Relaxed structures from a DFT study of the reaction Br* + H* → HBr(g) (recombinative desorption) at an atom of a step's edge and a top atom bonded to it (C-Br and Si-H) on otherwise H-covered 4H-SiC(0001) with bilayer steps

They can include metastable forms and reference structures, such as a clean host or a free molecule. Learned potentials proposed many of the starting structures, and made any amorphous part.

A slab (BrC80H63Si80), relaxed in r2SCAN+rVV10 with the first 96 atoms held:
224
Lattice="12.2996 0 0 0 21.3035 0 0 0 22.5" pbc="T T F"
H 0 1.775 6
H 3.075 1.775 6
H 6.15 1.775 6
H 9.225 1.775 6
H 1.537 4.438 6
H 4.612 4.438 6
H 7.687 4.438 6
H 10.762 4.438 6
H 0 7.101 6
H 3.075 7.101 6
H 6.15 7.101 6
H 9.225 7.101 6
H 1.537 9.764 6
H 4.612 9.764 6
H 7.687 9.764 6
H 10.762 9.764 6
H 0 12.427 6
H 3.075 12.427 6
H 6.15 12.427 6
H 9.225 12.427 6
H 1.537 15.09 6
H 4.612 15.09 6
H 7.687 15.09 6
H 10.762 15.09 6
H 0 17.753 6
H 3.075 17.753 6
H 6.15 17.753 6
H 9.225 17.753 6
H 1.537 20.416 6
H 4.612 20.416 6
H 7.687 20.416 6
H 10.762 20.416 6
C 0 1.775 7.08
C 3.075 1.775 7.08
C 6.15 1.775 7.08
C 9.225 1.775 7.08
C 1.537 4.438 7.08
C 4.612 4.438 7.08
C 7.687 4.438 7.08
C 10.762 4.438 7.08
C 0 7.101 7.08
C 3.075 7.101 7.08
C 6.15 7.101 7.08
C 9.225 7.101 7.08
C 1.537 9.764 7.08
C 4.612 9.764 7.08
C 7.687 9.764 7.08
C 10.762 9.764 7.08
C 0 12.427 7.08
C 3.075 12.427 7.08
C 6.15 12.427 7.08
C 9.225 12.427 7.08
C 1.537 15.09 7.08
C 4.612 15.09 7.08
C 7.687 15.09 7.08
C 10.762 15.09 7.08
C 0 17.753 7.08
C 3.075 17.753 7.08
C 6.15 17.753 7.08
C 9.225 17.753 7.08
C 1.537 20.416 7.08
C 4.612 20.416 7.08
C 7.687 20.416 7.08
C 10.762 20.416 7.08
Si 0 0 7.707
Si 3.075 0 7.707
Si 6.15 0 7.707
Si 9.225 0 7.707
Si 1.537 2.663 7.707
Si 4.612 2.663 7.707
Si 7.687 2.663 7.707
Si 10.762 2.663 7.707
Si 0 5.326 7.707
Si 3.075 5.326 7.707
Si 6.15 5.326 7.707
Si 9.225 5.326 7.707
Si 1.537 7.989 7.707
Si 4.612 7.989 7.707
Si 7.687 7.989 7.707
Si 10.762 7.989 7.707
Si 0 10.652 7.707
Si 3.075 10.652 7.707
Si 6.15 10.652 7.707
Si 9.225 10.652 7.707
Si 1.537 13.315 7.707
Si 4.612 13.315 7.707
Si 7.687 13.315 7.707
Si 10.762 13.315 7.707
Si 0 15.978 7.707
Si 3.075 15.978 7.707
Si 6.15 15.978 7.707
Si 9.225 15.978 7.707
Si 1.537 18.641 7.707
Si 4.612 18.641 7.707
Si 7.687 18.641 7.707
Si 10.762 18.641 7.707
C 0 0.004 9.545
C 3.075 0.003 9.546
C 6.15 0.003 9.546
C 9.225 0.004 9.545
C 1.538 2.646 9.578
C 4.612 2.645 9.578
C 7.687 2.646 9.578
C 10.762 2.647 9.578
C 0 5.295 9.601
C 3.076 5.294 9.598
C 6.149 5.294 9.598
C 9.225 5.295 9.601
C 1.538 7.967 9.603
C 4.612 7.98 9.622
C 7.687 7.967 9.604
C 10.762 7.967 9.603
C 0.002 10.642 9.612
C 9.223 10.642 9.612
C 3.074 10.653 9.622
C 6.151 10.653 9.622
C 1.526 13.329 9.577
C 4.612 13.323 9.598
C 7.698 13.329 9.577
C 10.762 13.32 9.595
C 3.074 15.995 9.6
C 6.151 15.995 9.6
C 9.227 15.997 9.599
C 12.298 15.997 9.599
C 1.537 18.676 9.649
C 4.612 18.675 9.649
C 7.688 18.676 9.649
C 10.762 18.677 9.649
Si 0 1.753 10.172
Si 3.075 1.752 10.172
Si 6.15 1.752 10.172
Si 9.225 1.753 10.172
Si 1.537 4.396 10.228
Si 4.612 4.395 10.228
Si 7.687 4.396 10.228
Si 10.762 4.397 10.23
Si 0 7.063 10.234
Si 3.073 7.061 10.233
Si 6.152 7.061 10.233
Si 9.225 7.063 10.234
Si 10.762 9.743 10.245
Si 0.001 12.431 10.203
Si 3.057 12.45 10.203
Si 6.168 12.45 10.203
Si 9.223 12.431 10.203
Si 1.534 15.101 10.209
Si 4.612 15.102 10.216
Si 7.69 15.101 10.209
Si 10.762 15.101 10.214
Si -0.001 17.772 10.244
Si 3.074 17.77 10.244
Si 6.15 17.771 10.244
Si 9.225 17.772 10.244
Si 1.539 9.742 10.252
Si 7.686 9.742 10.253
Si 4.612 9.772 10.265
Si 1.537 20.493 10.256
Si 4.612 20.493 10.256
Si 7.687 20.493 10.256
Si 10.762 20.494 10.255
H 0.011 12.467 11.695
H 2.97 12.536 11.675
H 6.255 12.536 11.675
H 9.213 12.467 11.695
H 1.534 15.083 11.699
H 4.613 15.096 11.706
H 7.691 15.084 11.699
H 10.762 15.093 11.704
H 0 17.737 11.736
H 3.074 17.736 11.736
H 6.151 17.736 11.736
H 9.225 17.737 11.736
C -0.001 1.579 12.047
C 3.074 1.579 12.047
C 6.15 1.579 12.047
C 9.226 1.579 12.047
C 1.535 4.28 12.115
C 4.612 4.279 12.115
C 7.69 4.28 12.115
C 10.762 4.286 12.117
C -0.001 6.984 12.121
C 3.07 6.96 12.114
C 6.155 6.96 12.114
C 9.226 6.984 12.121
C 1.543 9.619 12.13
C 7.682 9.619 12.13
C 10.762 9.63 12.121
C 4.612 9.571 12.174
Si 1.537 0.511 12.345
Si 4.612 0.511 12.346
Si 7.688 0.511 12.346
Si 10.762 0.51 12.345
H 10.762 10.643 12.547
H 1.56 10.628 12.565
H 7.666 10.628 12.565
Si 3.074 3.352 12.718
Si 6.151 3.352 12.718
Si 9.226 3.353 12.718
Si 12.298 3.353 12.718
Si 1.531 6.066 12.732
Si 4.612 6.065 12.731
Si 7.694 6.066 12.732
Si 10.762 6.077 12.734
Si 3.05 8.713 12.774
Si 6.175 8.713 12.774
Si 9.228 8.76 12.754
Si 12.297 8.76 12.754
Br 4.612 11.204 13.343
H 1.537 21.194 13.696
H 4.612 21.194 13.697
H 7.688 21.194 13.697
H 10.763 21.192 13.696
H 0 3.343 14.208
H 3.074 3.344 14.208
H 6.151 3.345 14.208
H 9.225 3.343 14.209
H 1.535 6.078 14.223
H 4.613 6.085 14.222
H 7.69 6.079 14.223
H 10.762 6.085 14.226
H 9.232 8.761 14.244
H 12.293 8.761 14.244
H 3.06 8.689 14.259
H 6.165 8.689 14.259
